Relaxed structures: P6/mmm TaB2(10-11) on R-3m Bi4Se3(0001)

5 cells of TaB2(10-11) on 4 of Bi4Se3(0001), with [4-51-3] along [1-210]; the film is strained by +0.5% and −3.9% in the plane and +1.0% along its normal. The learned potential PET-MAD placed the film on the substrate, for up to three pairs of terminations. DFT then relaxed up to 6 Å on each side of the interface, with the rest of the substrate held and the rest of the film rigid, and the same atoms of each slab alone.

The interface (60 B, 16 Bi, 12 Se and 30 Ta atoms), relaxed in r2SCAN+rVV10:
118
Lattice="8.5496 0 0 -4.2748 7.4042 0 0 0 38.4" pbc="T T F"
Se 0.002 0.004 6.792
Se 4.276 0.004 6.792
Se -2.136 3.707 6.792
Se 2.139 3.707 6.792
Bi 0.003 2.473 8.254
Bi 4.278 2.473 8.254
Bi -2.134 6.175 8.254
Bi 2.14 6.175 8.254
Se 2.14 1.237 10.15
Se 6.415 1.237 10.15
Se 0.002 4.94 10.15
Se 4.277 4.94 10.15
Bi 0 0 11.972
Bi 4.275 0 11.972
Bi -2.137 3.702 11.972
Bi 2.137 3.702 11.972
Se -0.014 2.435 13.489
Se 4.293 2.476 13.496
Se -2.136 6.199 13.508
Se 2.133 6.165 13.511
Bi -0.046 4.757 15.981
Bi 4.333 4.968 16.114
Bi 2.204 1.357 16.174
Bi 6.373 0.951 16.358
Bi 6.399 3.583 17.86
Bi 2.153 3.86 17.881
Bi -0.183 7.095 17.875
Bi -4.065 7.377 17.917
B 3.213 1.156 20.498
B 0.629 2.612 20.514
B -1.914 4.119 20.469
B 4.061 5.567 20.527
B 1.506 7.074 20.502
Ta 1.007 0.316 20.881
B 4.81 0.952 20.921
Ta 7.009 1.794 20.922
B 2.225 2.404 20.943
Ta 4.435 3.279 20.918
B -0.33 3.898 20.941
Ta 1.885 4.747 20.87
Ta -0.679 6.256 20.862
B 3.083 6.85 20.94
B -2.896 5.38 20.951
B 7.922 0.417 22.57
B 5.351 1.893 22.57
B 2.787 3.382 22.564
B 0.224 4.861 22.552
B -2.338 6.343 22.552
Ta 3.151 1.05 22.916
Ta 0.588 2.535 22.924
Ta -1.97 4.018 22.925
Ta 4.009 5.492 22.93
Ta 1.446 6.966 22.916
B 1.8 4.632 23.244
B -0.763 6.11 23.244
B 0.947 0.186 23.251
B 6.929 1.667 23.256
B 4.365 3.147 23.251
B 1.513 1.168 24.656
B -1.053 2.652 24.653
B 4.936 4.131 24.654
B 2.365 5.61 24.657
B -0.2 7.087 24.652
Ta 7.851 0.301 25.022
Ta 5.285 1.779 25.027
Ta 2.726 3.268 25.019
Ta 0.16 4.743 25.03
Ta -2.412 6.227 25.029
B 3.072 0.907 25.372
B 0.507 2.388 25.372
B -2.058 3.869 25.372
B 3.927 5.35 25.372
B 1.362 6.831 25.372
B 6.198 0.4 26.77
B 3.633 1.881 26.77
B 1.068 3.361 26.77
B -1.496 4.842 26.77
B 4.488 6.323 26.77
Ta 1.418 1.004 27.119
Ta -1.147 2.485 27.119
Ta 4.838 3.966 27.119
Ta 2.273 5.447 27.119
Ta -0.292 6.928 27.119
B 7.754 0.133 27.469
B 5.189 1.614 27.469
B 2.625 3.095 27.469
B 0.06 4.575 27.469
B -2.505 6.056 27.469
B -0.225 1.119 28.858
B 5.76 2.6 28.858
B 3.195 4.081 28.858
B 0.63 5.562 28.858
B -1.935 7.043 28.858
Ta 6.112 0.245 29.209
Ta 3.547 1.726 29.209
Ta 0.982 3.207 29.209
Ta -1.583 4.688 29.209
Ta 4.402 6.168 29.209
B 1.35 0.886 29.542
B -1.215 2.366 29.542
B 4.77 3.847 29.542
B 2.205 5.328 29.542
B -0.36 6.809 29.542
B 4.47 0.362 31.223
Ta -0.304 0.979 31.196
B 1.905 1.843 31.223
Ta 5.681 2.46 31.196
B -0.66 3.324 31.223
Ta 3.116 3.941 31.196
B 5.324 4.805 31.223
Ta 0.551 5.421 31.196
B 2.759 6.285 31.223
Ta -2.014 6.902 31.196
B 6.077 0.183 31.619
B 3.512 1.664 31.619
B 0.947 3.145 31.619
B -1.618 4.626 31.619
B 4.367 6.107 31.619

The strained slab of P6/mmm TaB2(10-11) alone (60 B and 30 Ta atoms), relaxed in r2SCAN+rVV10:
90
Lattice="8.5496 0 0 -4.2748 7.4042 0 0 0 25.6" pbc="T T F"
B 3.165 1.062 7.213
B 0.596 2.545 7.213
B -1.968 4.029 7.22
B 4.02 5.509 7.222
B 1.456 6.988 7.22
B 2.2 2.358 7.434
B 4.766 0.875 7.508
B -0.367 3.838 7.508
B -2.931 5.319 7.526
B 3.056 6.799 7.526
Ta 0.988 0.258 7.652
Ta 6.968 1.736 7.654
Ta 4.401 3.213 7.653
Ta 1.841 4.691 7.653
Ta -0.722 6.176 7.654
B 7.897 0.379 9.324
B 5.333 1.861 9.327
B 2.769 3.343 9.331
B 0.204 4.822 9.327
B -2.362 6.303 9.324
Ta 3.136 1.017 9.651
Ta 0.572 2.498 9.651
Ta -1.993 3.978 9.653
Ta 3.991 5.458 9.654
Ta 1.425 6.941 9.653
B 0.929 0.157 9.988
B 6.913 1.636 9.99
B 4.349 3.118 9.99
B 1.784 4.598 9.99
B -0.781 6.079 9.99
B 1.503 1.151 11.388
B -1.061 2.631 11.388
B 4.923 4.112 11.39
B 2.357 5.593 11.39
B -0.208 7.074 11.388
Ta 7.841 0.28 11.759
Ta 5.276 1.761 11.759
Ta 2.711 3.243 11.759
Ta 0.146 4.723 11.759
Ta -2.419 6.204 11.759
B 3.061 0.888 12.106
B 0.496 2.369 12.106
B -2.068 3.849 12.106
B 3.916 5.33 12.106
B 1.351 6.811 12.106
B 6.188 0.38 13.504
B 3.623 1.861 13.504
B 1.058 3.342 13.504
B -1.507 4.823 13.504
B 4.478 6.303 13.504
Ta 1.408 0.985 13.853
Ta -1.157 2.466 13.853
Ta 4.828 3.946 13.853
Ta 2.263 5.427 13.853
Ta -0.302 6.908 13.853
B 7.744 0.113 14.204
B 5.179 1.594 14.204
B 2.614 3.075 14.204
B 0.049 4.556 14.204
B -2.516 6.037 14.204
B -0.235 1.1 15.592
B 5.75 2.581 15.592
B 3.185 4.062 15.592
B 0.62 5.542 15.592
B -1.945 7.023 15.592
Ta 6.101 0.226 15.943
Ta 3.536 1.706 15.943
Ta 0.972 3.187 15.943
Ta -1.593 4.668 15.943
Ta 4.391 6.149 15.943
B 1.34 0.866 16.277
B -1.225 2.347 16.277
B 4.76 3.828 16.277
B 2.195 5.309 16.277
B -0.37 6.789 16.277
Ta -0.314 0.959 17.93
Ta 5.67 2.44 17.93
Ta 3.106 3.921 17.93
Ta 0.541 5.402 17.93
Ta -2.024 6.883 17.93
B 4.459 0.343 17.957
B 1.894 1.823 17.957
B -0.671 3.304 17.957
B 5.314 4.785 17.957
B 2.749 6.266 17.957
B 6.067 0.164 18.353
B 3.502 1.645 18.353
B 0.937 3.125 18.353
B -1.628 4.606 18.353
B 4.357 6.087 18.353

The interface (60 B, 16 Bi, 12 Se and 30 Ta atoms), relaxed in r2SCAN+rVV10:
118
Lattice="8.5496 0 0 -4.2748 7.4042 0 0 0 38.4" pbc="T T F"
Bi 2.138 1.234 6.88
Bi 6.413 1.234 6.88
Bi 0.001 4.936 6.88
Bi 4.275 4.936 6.88
Bi 0.002 0 8.628
Bi 4.276 0 8.628
Bi -2.136 3.702 8.628
Bi 2.139 3.702 8.628
Se 0.001 2.469 11.223
Se 4.276 2.469 11.223
Se -2.136 6.172 11.223
Se 2.139 6.172 11.223
Bi 2.137 1.234 12.725
Bi 6.412 1.234 12.725
Bi 0 4.936 12.725
Bi 4.275 4.936 12.725
Se 2.199 3.566 14.449
Se 0.037 0.023 14.609
Se 4.141 0.129 14.621
Se -2.107 3.826 14.703
Bi 1.835 5.859 16.393
Bi 0.277 3.111 16.501
Bi -2.548 6.284 16.483
Bi 4.29 2.238 16.594
Se 2.07 1.397 18.014
Se 3.909 5.149 18.068
Se 5.804 0.57 18.158
Se -1.111 4.415 18.738
B -0.376 5.441 20.358
B 7.268 0.928 20.468
B 4.709 2.402 20.485
B 2.122 3.866 20.485
B -2.984 6.812 20.503
Ta 5.096 0.106 20.792
B 0.306 0.697 20.765
Ta 2.485 1.57 20.787
Ta 3.408 5.989 20.79
Ta -0.07 3.025 20.871
B 3.713 3.645 20.911
Ta 5.915 4.494 20.884
B 1.179 5.155 20.934
B 6.284 2.17 20.984
B -1.397 6.645 20.954
B 3.431 0.189 22.485
B 0.869 1.66 22.522
B -1.708 3.142 22.526
B 4.263 4.631 22.528
B 1.713 6.115 22.477
Ta 7.215 0.81 22.88
Ta 4.638 2.296 22.872
Ta 2.072 3.772 22.874
Ta -0.487 5.264 22.865
Ta -3.051 6.737 22.881
B 2.434 1.429 23.201
B -0.13 2.907 23.214
B 5.847 4.391 23.218
B 3.284 5.878 23.193
B 0.723 7.353 23.202
B 5.559 0.921 24.599
B 2.996 2.407 24.611
B 0.43 3.896 24.604
B -2.13 5.375 24.604
B 3.849 6.852 24.609
Ta 3.348 0.062 24.985
Ta 0.792 1.539 24.987
Ta 6.765 3.017 24.976
Ta 4.195 4.51 24.988
Ta 1.639 5.985 24.982
B 7.119 0.669 25.326
B 4.554 2.149 25.326
B 1.99 3.63 25.326
B -0.575 5.111 25.326
B -3.14 6.592 25.326
B 1.696 0.161 26.724
B -0.869 1.642 26.724
B 5.116 3.123 26.724
B 2.551 4.603 26.724
B -0.014 6.084 26.724
Ta 5.466 0.766 27.073
Ta 2.901 2.246 27.073
Ta 0.336 3.727 27.073
Ta -2.229 5.208 27.073
Ta 3.756 6.689 27.073
B 0.688 1.375 27.423
B 6.672 2.856 27.423
B 4.107 4.337 27.423
B 1.542 5.817 27.423
B -1.022 7.298 27.423
B 3.823 0.881 28.812
B 1.258 2.361 28.812
B -1.307 3.842 28.812
B 4.678 5.323 28.812
B 2.113 6.804 28.812
Ta 1.61 0.006 29.163
Ta 7.594 1.487 29.163
Ta 5.029 2.968 29.163
Ta 2.465 4.449 29.163
Ta -0.1 5.93 29.163
B 5.398 0.647 29.496
B 2.833 2.128 29.496
B 0.268 3.608 29.496
B -2.297 5.089 29.496
B 3.688 6.57 29.496
Ta 3.744 0.74 31.15
Ta 1.179 2.221 31.15
Ta -1.386 3.702 31.15
Ta 4.599 5.183 31.15
Ta 2.034 6.663 31.15
B -0.033 0.123 31.177
B 5.952 1.604 31.177
B 3.387 3.085 31.177
B 0.822 4.566 31.177
B -1.742 6.047 31.177
B 7.56 1.425 31.573
B 4.995 2.906 31.573
B 2.43 4.387 31.573
B -0.135 5.868 31.573
B -2.7 7.349 31.573
